Relaxed structures from a DFT study of S on Pt's site in free-standing monolayer 1T-PtS2

They can include metastable forms and reference structures, such as a clean host or a free molecule. Learned potentials proposed many of the starting structures, and made any amorphous part.

A slab (Pt24S51, charge -1, net moment 1 μB), relaxed in HSE06:
75
Lattice="17.6268 0 0 -8.8134 15.2653 0 0 0 18" pbc="T T F"
S 15.673 1.128 7.548
S 8.802 1.034 7.625
S 12.306 1.043 7.611
S 3.51 4.02 7.649
S 10.544 4.089 7.631
S 14.063 4.086 7.611
S -1.765 7.117 7.629
S 1.764 7.107 7.615
S 5.29 7.123 7.631
S 12.319 7.125 7.625
S 0.008 10.172 7.627
S 3.54 10.183 7.615
S 7.087 10.215 7.649
S 1.768 13.235 7.629
S 5.264 1.017 7.661
S -0.01 4.038 7.651
S 7.027 4.071 7.653
S 8.801 7.144 7.653
S -3.517 10.18 7.661
S 10.565 10.199 7.661
S -5.259 13.213 7.738
S -1.762 13.221 7.661
S 5.311 13.255 7.651
S 1.697 0.872 7.795
S 8.907 13.36 7.795
Pt 12.313 3.068 8.848
Pt 0 6.09 8.849
Pt 3.519 6.087 8.847
Pt 1.776 9.151 8.837
Pt 5.302 9.175 8.847
Pt 3.539 12.22 8.849
Pt 10.568 0.006 8.852
Pt 14.068 0.024 8.862
Pt 1.726 3.008 8.906
Pt 5.271 3.04 8.893
Pt 8.797 3.059 8.866
Pt 15.827 3.07 8.862
Pt 7.04 6.112 8.872
Pt 10.563 6.118 8.866
Pt 14.092 6.11 8.852
Pt -1.749 9.148 8.861
Pt -5.284 9.161 8.872
Pt 8.816 9.181 8.893
Pt -3.494 12.194 8.921
Pt 0.016 12.206 8.861
Pt 7.072 12.267 8.906
Pt -1.762 15.261 8.872
Pt -6.994 12.206 8.981
S -8.762 15.236 8.951
Pt -5.254 15.219 8.981
S 3.516 2.028 10.146
S 7.049 2.027 10.1
S 10.562 2.037 10.079
S 14.063 2.058 10.081
S -1.771 5.105 10.086
S 1.759 5.064 10.064
S 5.273 5.091 10.094
S 8.802 5.095 10.097
S 12.33 5.1 10.079
S -3.514 8.139 10.089
S 0.021 8.129 10.069
S 3.536 8.136 10.057
S 10.582 8.147 10.1
S 7.041 8.153 10.094
S -5.245 11.152 10.147
S -1.716 11.168 10.109
S 1.784 11.183 10.069
S 5.308 11.21 10.064
S 8.815 11.207 10.146
S -3.467 14.231 10.147
S 0.008 14.239 10.089
S 3.507 14.247 10.086
S -0.068 2.224 10.218
S 6.854 14.212 10.217
S -6.63 14.005 10.452

A slab (Pt24S51, charge -2), relaxed in HSE06:
75
Lattice="17.6268 0 0 -8.8134 15.2653 0 0 0 18" pbc="T T F"
S 15.373 1.301 7.414
S 5.269 1.012 7.746
S 8.796 1.042 7.698
S 12.275 1.054 7.663
S -0.018 4.031 7.699
S 3.518 4.012 7.712
S 7.021 4.074 7.731
S 10.52 4.103 7.697
S 14.038 4.108 7.663
S -1.771 7.115 7.696
S 1.772 7.1 7.665
S 5.293 7.121 7.699
S 8.796 7.148 7.731
S 12.309 7.127 7.698
S -3.513 10.178 7.746
S 0.013 10.169 7.687
S 3.55 10.181 7.665
S 7.098 10.213 7.712
S 10.571 10.196 7.745
S -1.757 13.219 7.747
S 1.766 13.242 7.696
S 5.314 13.265 7.699
S -5.234 13.199 7.847
S 1.74 0.826 7.875
S 8.968 13.346 7.876
Pt 10.561 0.007 8.926
Pt 14.028 0.045 8.887
Pt 8.789 3.061 8.943
Pt 12.297 3.077 8.898
Pt 15.789 3.094 8.887
Pt 0.001 6.083 8.901
Pt 3.517 6.079 8.908
Pt 7.036 6.115 8.949
Pt 10.557 6.123 8.943
Pt 14.088 6.116 8.925
Pt -1.739 9.142 8.933
Pt 1.784 9.147 8.89
Pt 5.307 9.18 8.908
Pt 0.026 12.2 8.933
Pt 3.546 12.223 8.901
S -8.749 15.228 8.921
Pt 1.716 2.988 8.956
Pt 5.267 3.036 8.972
Pt -5.277 9.159 8.957
Pt 8.817 9.186 8.972
Pt -3.474 12.183 9.021
Pt 7.084 12.285 8.956
Pt -1.757 15.256 8.957
Pt -6.966 12.189 9.086
Pt -5.226 15.203 9.086
S 10.559 2.039 10.146
S 14.047 2.067 10.108
S 1.751 5.047 10.111
S 12.328 5.101 10.146
S 0.035 8.121 10.127
S 3.538 8.135 10.115
S 1.798 11.174 10.127
S 5.318 11.225 10.111
S 3.507 2.027 10.22
S 7.047 2.024 10.183
S -0.1 2.213 10.235
S -1.762 5.12 10.158
S 5.266 5.092 10.168
S 8.796 5.099 10.178
S -3.501 8.154 10.179
S 7.036 8.159 10.168
S 10.584 8.15 10.183
S -1.689 11.152 10.194
S 8.811 11.215 10.22
S 0.001 14.22 10.179
S 3.498 14.23 10.158
S 6.848 14.245 10.235
S -5.209 11.132 10.257
S -3.432 14.21 10.257
S -6.532 13.948 10.586

A slab (Pt24S51, charge +2), relaxed in rev-vdW-DF2:
75
Lattice="17.756 0 0 -8.878 15.3771 0 0 0 18" pbc="T T F"
S 1.725 0.996 7.733
S 16.031 0.996 7.734
S 0 4.083 7.731
S -5.342 13.335 7.733
S 5.342 13.335 7.733
S 8.878 13.384 7.734
S 5.286 1.006 7.764
S 8.878 1.007 7.765
S 12.47 1.006 7.765
S 3.514 4.075 7.764
S 7.087 4.092 7.755
S 10.669 4.092 7.755
S 14.242 4.075 7.765
S -1.767 7.174 7.763
S 1.767 7.174 7.763
S 5.312 7.185 7.765
S 8.878 7.194 7.755
S 12.444 7.185 7.765
S -3.549 10.26 7.764
S 0 10.252 7.776
S 3.549 10.26 7.764
S 7.106 10.296 7.765
S 10.65 10.296 7.765
S -1.782 13.32 7.764
S 1.782 13.32 7.764
S 0 0 8.999
Pt 3.492 0 9
Pt 7.089 0 9.002
Pt 10.667 0 9.002
Pt 14.264 0 9
Pt -1.746 3.024 8.999
Pt 1.746 3.024 8.999
Pt 5.314 3.068 9.002
Pt 8.878 3.073 8.994
Pt 12.442 3.068 9.003
Pt -3.544 6.139 9.002
Pt 0 6.136 8.999
Pt 3.544 6.139 9.001
Pt 7.1 6.152 8.994
Pt 10.656 6.152 8.994
Pt -5.334 9.238 9.002
Pt -1.778 9.225 9.011
Pt 1.778 9.225 9.011
Pt 5.334 9.238 9.002
Pt 8.878 9.241 9.003
Pt -3.564 12.309 9.001
Pt 0 12.305 9.011
Pt 3.564 12.309 9.001
Pt -7.132 12.353 9
Pt 7.132 12.353 9
S 7.095 2.057 10.24
S 10.66 2.057 10.24
S -1.771 5.079 10.237
S 1.772 5.079 10.236
S 5.329 5.117 10.24
S 8.878 5.126 10.229
S 12.427 5.117 10.24
S -3.567 8.192 10.24
S 0 8.183 10.249
S 3.567 8.192 10.239
S 7.111 8.204 10.24
S 10.644 8.204 10.24
S -5.365 11.303 10.238
S -1.791 11.285 10.25
S 1.791 11.286 10.25
S 5.365 11.303 10.238
S -3.593 14.372 10.238
S 0 14.37 10.24
S 3.593 14.372 10.238
S 0 1.991 10.264
S 3.535 2.041 10.268
S 14.221 2.041 10.269
S 8.878 11.295 10.269
S -7.153 14.381 10.265
S 7.154 14.381 10.265

A slab (Pt24S51, charge +1, net moment 1 μB), relaxed in rev-vdW-DF2:
75
Lattice="17.756 0 0 -8.878 15.3771 0 0 0 18" pbc="T T F"
S 1.767 1.02 7.715
S 15.989 1.02 7.715
S 0 4.088 7.744
S -5.337 13.333 7.743
S 5.338 13.333 7.744
S 8.878 13.337 7.715
S 5.298 1.012 7.76
S 8.878 1.013 7.762
S 12.459 1.012 7.76
S 3.525 4.082 7.76
S 7.093 4.095 7.755
S 10.663 4.095 7.755
S 14.231 4.082 7.761
S -1.77 7.173 7.762
S 1.77 7.173 7.762
S 5.316 7.182 7.762
S 8.878 7.187 7.755
S 12.44 7.182 7.762
S -3.55 10.258 7.762
S 0 10.251 7.769
S 3.55 10.258 7.762
S 7.106 10.283 7.76
S 10.65 10.283 7.76
S -1.781 13.323 7.762
S 1.781 13.323 7.762
S 0 0 9
Pt 3.511 0 9
Pt 7.092 0 9.001
Pt 10.665 0 9.002
Pt 14.245 0 9.001
Pt -1.756 3.041 9.001
Pt 1.756 3.04 9
Pt 5.317 3.07 9.001
Pt 8.878 3.073 8.996
Pt 12.439 3.07 9.001
Pt -3.546 6.141 9.002
Pt 0 6.139 9.002
Pt 3.546 6.141 9.002
Pt 7.1 6.152 8.996
Pt 10.655 6.152 8.996
Pt -5.332 9.236 9.001
Pt -1.777 9.225 9.007
Pt 1.778 9.225 9.007
Pt 5.332 9.236 9.001
Pt 8.878 9.238 9
Pt -7.122 12.336 9
Pt -3.561 12.307 9.001
Pt 0 12.304 9.007
Pt 3.561 12.307 9.002
Pt 7.123 12.336 9
S 7.097 2.054 10.241
S 10.659 2.054 10.241
S -1.772 5.093 10.243
S 1.772 5.093 10.242
S 5.327 5.119 10.241
S 8.878 5.126 10.234
S 12.428 5.119 10.241
S -3.562 8.195 10.241
S 0 8.19 10.248
S 3.562 8.195 10.241
S 7.108 8.204 10.241
S 10.648 8.204 10.241
S -5.353 11.296 10.242
S -1.786 11.282 10.248
S 1.786 11.282 10.248
S 5.353 11.296 10.242
S -3.581 14.365 10.242
S 0 14.364 10.241
S 3.581 14.365 10.242
S 0 2.039 10.285
S 3.54 2.043 10.258
S 14.216 2.044 10.258
S 8.878 11.29 10.257
S -7.112 14.357 10.285
S 7.112 14.357 10.285

A slab (Pt24S51), relaxed in r2SCAN+rVV10:
75
Lattice="17.6178 0 0 -8.8089 15.2574 0 0 0 18" pbc="T T F"
S 1.791 1.033 7.695
S 15.827 1.034 7.695
S 8.809 13.19 7.696
S 5.267 1.009 7.761
S 8.809 1.011 7.765
S 12.35 1.01 7.761
S 0 4.059 7.759
S 3.508 4.057 7.76
S 7.043 4.066 7.76
S 10.575 4.066 7.761
S 14.109 4.057 7.761
S -1.758 7.118 7.767
S 1.759 7.118 7.767
S 5.28 7.123 7.765
S 8.809 7.125 7.761
S 12.338 7.123 7.765
S -3.524 10.176 7.767
S 0 10.172 7.77
S 3.524 10.176 7.767
S 7.05 10.19 7.761
S 10.568 10.191 7.761
S -5.293 13.227 7.759
S -1.765 13.221 7.767
S 1.766 13.221 7.767
S 5.293 13.227 7.759
S 0 0.001 9
Pt 3.5 0 9.003
Pt 7.039 0 9.007
Pt 10.579 0 9.007
Pt 14.118 0 9.003
Pt -1.75 3.031 9.003
Pt 1.751 3.031 9.003
Pt 5.278 3.047 9.004
Pt 8.809 3.05 9.004
Pt 12.34 3.047 9.004
Pt -3.519 6.096 9.008
Pt 0 6.095 9.009
Pt 3.519 6.096 9.007
Pt 7.046 6.104 9.005
Pt 10.572 6.104 9.005
Pt -5.289 9.162 9.008
Pt -1.763 9.154 9.011
Pt 1.763 9.154 9.011
Pt 5.29 9.162 9.008
Pt 8.809 9.163 9.004
Pt -7.059 12.226 9.004
Pt -3.531 12.21 9.01
Pt 0 12.208 9.011
Pt 3.531 12.21 9.01
Pt 7.059 12.226 9.004
S 7.042 2.035 10.248
S 10.575 2.035 10.248
S 5.284 5.081 10.247
S 8.809 5.085 10.245
S 12.334 5.081 10.248
S 7.051 8.141 10.248
S 10.568 8.141 10.248
S 3.514 2.029 10.25
S 14.104 2.029 10.251
S 0 2.052 10.304
S -1.757 5.064 10.251
S 1.758 5.064 10.251
S -3.528 8.134 10.25
S 0 8.132 10.254
S 3.529 8.134 10.25
S -5.302 11.203 10.251
S -1.766 11.192 10.255
S 1.767 11.191 10.255
S 5.303 11.203 10.251
S 8.809 11.199 10.251
S -7.032 14.232 10.305
S -3.544 14.248 10.252
S 0 14.246 10.25
S 3.545 14.248 10.251
S 7.031 14.231 10.305

A slab (Pt24S51), relaxed in rev-vdW-DF2:
75
Lattice="17.756 0 0 -8.878 15.3771 0 0 0 18" pbc="T T F"
S 1.808 1.044 7.696
S 15.952 1.042 7.69
S 8.88 13.29 7.694
S 5.307 1.018 7.762
S 8.876 1.019 7.763
S 12.448 1.018 7.755
S 0.002 4.092 7.757
S 3.535 4.088 7.763
S 7.097 4.098 7.761
S 10.657 4.099 7.757
S 14.221 4.089 7.756
S -1.772 7.174 7.765
S 1.773 7.174 7.767
S 5.321 7.179 7.767
S 8.877 7.181 7.761
S 12.434 7.18 7.764
S -3.553 10.256 7.768
S 0 10.252 7.77
S 3.553 10.255 7.766
S 7.106 10.27 7.762
S 10.65 10.271 7.763
S -5.335 13.332 7.762
S -1.781 13.325 7.767
S 1.779 13.325 7.764
S 5.337 13.33 7.755
S 0 0.001 8.998
Pt 3.528 0 9.007
Pt 7.093 0 9.007
Pt 10.663 0 9.003
Pt 14.229 0 8.999
Pt -1.764 3.055 9
Pt 1.764 3.056 9.005
Pt 5.319 3.071 9.005
Pt 8.878 3.073 9.002
Pt 12.437 3.071 8.998
Pt -3.547 6.143 9.004
Pt 0 6.143 9.008
Pt 3.547 6.144 9.008
Pt 7.101 6.152 9.005
Pt 10.655 6.151 9.003
Pt -5.331 9.234 9.008
Pt -1.777 9.226 9.01
Pt 1.777 9.226 9.01
Pt 5.331 9.234 9.008
Pt 8.878 9.234 9.005
Pt -7.114 12.322 9.007
Pt -3.559 12.306 9.011
Pt 0 12.304 9.009
Pt 3.559 12.306 9.006
Pt 7.115 12.321 9.003
S 14.213 2.045 10.245
S 7.099 2.052 10.247
S 10.66 2.052 10.242
S -1.772 5.103 10.248
S 5.325 5.121 10.249
S 8.879 5.125 10.243
S 12.431 5.119 10.243
S -3.556 8.197 10.249
S 7.105 8.204 10.249
S 10.65 8.203 10.248
S 0.002 14.359 10.247
S 3.573 14.361 10.246
S 3.542 2.045 10.253
S -0.002 2.074 10.305
S 1.77 5.105 10.252
S 0 8.196 10.253
S 3.556 8.199 10.25
S -5.343 11.29 10.255
S -1.779 11.279 10.254
S 1.781 11.281 10.252
S 5.343 11.292 10.251
S 8.877 11.287 10.252
S -7.082 14.34 10.31
S 7.08 14.34 10.304
S -3.571 14.359 10.254

A slab (Pt24S51, charge -1, net moment 1 μB), relaxed in r2SCAN+rVV10:
75
Lattice="17.6178 0 0 -8.8089 15.2574 0 0 0 18" pbc="T T F"
S 15.609 1.16 7.555
S 5.278 1.017 7.75
S 8.804 1.027 7.734
S 12.302 1.034 7.707
S -0.006 4.046 7.729
S 10.54 4.086 7.728
S 14.064 4.087 7.706
S -1.764 7.113 7.735
S 1.766 7.107 7.732
S 12.321 7.12 7.733
S 0.009 10.166 7.736
S 3.537 10.174 7.732
S 1.767 13.228 7.736
S 5.302 13.239 7.729
S 1.804 0.963 7.754
S 3.505 4.037 7.757
S 7.027 4.073 7.754
S 5.281 7.123 7.751
S 8.795 7.135 7.754
S -3.516 10.168 7.757
S 7.065 10.205 7.758
S 10.567 10.179 7.75
S -5.254 13.205 7.788
S -1.755 13.218 7.757
S 8.877 13.218 7.757
Pt 14.068 0.029 8.946
Pt 15.818 3.06 8.946
Pt 10.57 0.004 8.979
Pt 1.735 3.004 8.993
Pt 5.271 3.042 9.005
Pt 8.795 3.056 8.987
Pt 12.31 3.064 8.957
Pt 0 6.086 8.972
Pt 3.515 6.087 8.987
Pt 7.037 6.109 9
Pt 10.56 6.113 8.987
Pt 14.09 6.101 8.979
Pt -1.75 9.144 8.986
Pt 1.773 9.148 8.975
Pt -5.281 9.156 8.994
Pt 5.295 9.17 8.987
Pt 8.81 9.172 9.005
Pt -7.005 12.197 9.039
Pt -3.499 12.192 9.02
Pt 0.015 12.201 8.987
Pt 3.538 12.214 8.973
Pt 7.074 12.253 8.993
Pt -5.256 15.226 9.039
S -8.805 15.252 9.005
Pt -1.76 15.253 8.994
S 7.044 2.028 10.238
S 10.564 2.039 10.218
S -0.068 2.067 10.244
S 14.065 2.052 10.195
S -1.76 5.081 10.226
S 1.747 5.056 10.22
S 5.273 5.084 10.243
S 8.801 5.091 10.238
S 12.326 5.089 10.218
S -3.512 8.135 10.238
S 0.014 8.123 10.22
S 3.53 8.134 10.223
S 7.043 8.149 10.243
S 10.574 8.143 10.238
S -1.728 11.169 10.246
S 1.782 11.183 10.221
S 5.304 11.216 10.221
S 0.008 14.231 10.238
S 3.529 14.24 10.227
S 6.988 14.285 10.243
S 3.509 2.017 10.253
S -5.252 11.167 10.272
S 8.817 11.21 10.253
S -3.488 14.222 10.271
S -6.773 14.083 10.445

A slab (Pt24S51, charge -1, net moment 1 μB), relaxed in rev-vdW-DF2:
75
Lattice="17.756 0 0 -8.878 15.3771 0 0 0 18" pbc="T T F"
S 5.317 1.025 7.741
S 8.878 1.02 7.746
S 12.438 1.026 7.74
S 1.829 1.054 7.708
S 15.928 1.056 7.707
S 3.547 4.091 7.741
S 7.104 4.101 7.743
S 10.652 4.102 7.742
S 14.209 4.092 7.74
S 5.323 7.178 7.746
S 8.878 7.175 7.743
S 12.434 7.179 7.747
S 7.109 10.26 7.741
S 10.649 10.26 7.742
S 8.88 13.267 7.71
S 0.001 4.098 7.758
S -1.774 7.174 7.763
S 1.774 7.174 7.762
S -3.552 10.254 7.764
S 0 10.251 7.766
S 3.552 10.254 7.762
S -5.328 13.327 7.76
S -1.779 13.326 7.763
S 1.778 13.326 7.763
S 5.329 13.327 7.759
S -0.001 0 9
Pt 3.552 0 9
Pt 7.091 0 8.998
Pt 10.666 0 8.998
Pt 14.205 0 8.998
Pt -1.776 3.075 8.998
Pt 1.775 3.074 8.999
Pt 5.323 3.073 8.989
Pt 8.878 3.073 8.988
Pt 12.432 3.074 8.989
Pt -3.545 6.14 8.998
Pt 0 6.146 9.007
Pt 3.545 6.14 8.997
Pt 7.1 6.152 8.989
Pt 10.656 6.152 8.989
Pt -5.333 9.237 8.999
Pt -1.778 9.225 9.008
Pt 1.778 9.225 9.006
Pt 5.334 9.237 8.997
Pt 8.878 9.23 8.99
Pt -7.102 12.302 9.001
Pt -3.554 12.303 9.009
Pt 0 12.305 9.007
Pt 3.555 12.304 9.007
Pt 7.103 12.302 9
S 3.55 2.05 10.239
S 14.205 2.05 10.238
S 7.1 2.051 10.233
S 10.656 2.051 10.233
S 5.326 5.123 10.233
S 8.878 5.125 10.23
S 12.43 5.123 10.233
S 3.556 8.198 10.248
S 7.104 8.203 10.233
S 10.652 8.202 10.234
S 8.878 11.278 10.241
S 0.001 14.357 10.249
S -0.001 2.108 10.289
S -1.77 5.118 10.256
S 1.771 5.119 10.255
S -3.555 8.198 10.25
S 0.001 8.203 10.253
S -5.329 11.283 10.258
S -1.773 11.275 10.254
S 1.774 11.275 10.252
S 5.331 11.284 10.256
S -7.048 14.321 10.293
S 7.051 14.324 10.29
S -3.559 14.351 10.257
S 3.56 14.351 10.256

A slab (Pt24S51, charge -2), relaxed in rev-vdW-DF2:
75
Lattice="17.756 0 0 -8.878 15.3771 0 0 0 18" pbc="T T F"
S 15.516 1.294 7.433
S 8.874 1.044 7.74
S 12.373 1.063 7.685
S -0.011 4.069 7.726
S 10.599 4.132 7.732
S 14.143 4.129 7.684
S -1.783 7.165 7.744
S 1.784 7.158 7.732
S 12.411 7.168 7.739
S 0.014 10.243 7.741
S 3.571 10.253 7.731
S 1.781 13.339 7.743
S 5.349 13.353 7.725
S 1.84 0.932 7.793
S 5.321 1.028 7.766
S 3.528 4.059 7.774
S 7.073 4.108 7.773
S 5.321 7.179 7.764
S 8.857 7.198 7.773
S -3.54 10.246 7.78
S 7.127 10.293 7.772
S 10.649 10.256 7.764
S -5.272 13.295 7.827
S -1.766 13.321 7.78
S 8.992 13.317 7.791
Pt 14.144 0.049 8.92
Pt 12.387 3.099 8.946
Pt 15.908 3.104 8.92
Pt 10.652 0.006 8.989
Pt 1.737 3.007 8.998
Pt 5.307 3.063 9.026
Pt 8.855 3.082 9.001
Pt 0 6.127 8.971
Pt 3.539 6.129 8.996
Pt 14.199 6.149 8.989
Pt 7.087 6.16 9.018
Pt 10.636 6.168 9.001
Pt -5.32 9.228 9.012
Pt -1.757 9.209 8.999
Pt 1.792 9.217 8.976
Pt 5.34 9.248 8.995
Pt 8.879 9.251 9.024
Pt 0.024 12.294 8.998
Pt 3.572 12.314 8.97
Pt 7.142 12.369 8.996
S -8.878 15.375 8.999
Pt -1.774 15.37 9.013
Pt -7.029 12.273 9.08
Pt -3.509 12.277 9.055
Pt -5.265 15.328 9.08
S -0.111 2.058 10.205
S 10.644 2.056 10.221
S 14.151 2.081 10.174
S -1.768 5.122 10.234
S 1.753 5.085 10.221
S 12.419 5.131 10.221
S 0.024 8.179 10.224
S 3.559 8.197 10.228
S 1.807 11.267 10.223
S 5.35 11.316 10.219
S 3.559 14.347 10.234
S 7.039 14.444 10.205
S 3.53 2.026 10.271
S 7.096 2.039 10.256
S 5.308 5.125 10.262
S 8.863 5.135 10.257
S -3.531 8.208 10.262
S 7.093 8.219 10.261
S 10.66 8.213 10.255
S -5.265 11.246 10.316
S -1.72 11.244 10.269
S 8.888 11.307 10.27
S -3.495 14.313 10.317
S 0.004 14.331 10.262
S -6.638 14.083 10.567
